Relaxed structures: CuGa2 with Au on 1 of 7 Cu sites and Al on 7 of 14 Ga sites

The cell and atoms relaxed within their starting symmetry. The learned potential PET-MAD chose the sites of any additives.

The crystal (Al7AuCu6Ga7), relaxed in r2SCAN:
21
Lattice="6.3641 -0.0011 -0.0001 1.2718 6.9067 -0.0599 2.5453 2.0539 7.4194" pbc="T T T"
Ga 4.351 1.753 0.31
Ga 7.002 4.413 0.741
Cu 5.125 6.164 1.033
Al 2.009 0.964 1.437
Al 4.479 3.809 1.766
Cu 2.572 5.474 2.133
Al 6.992 7.196 2.496
Ga 1.904 3.095 2.793
Cu 6.38 4.823 3.164
Ga 4.467 6.515 3.489
Ga 5.724 2.44 3.855
Cu 3.811 4.136 4.202
Ga 8.279 5.86 4.57
Al 3.19 1.769 4.849
Cu 7.602 3.475 5.229
Ga 5.703 5.178 5.628
Al 8.203 7.987 5.919
Cu 5.064 2.772 6.297
Al 3.163 4.506 6.619
Al 5.78 7.253 7.068
Au 2.558 2.067 7.415
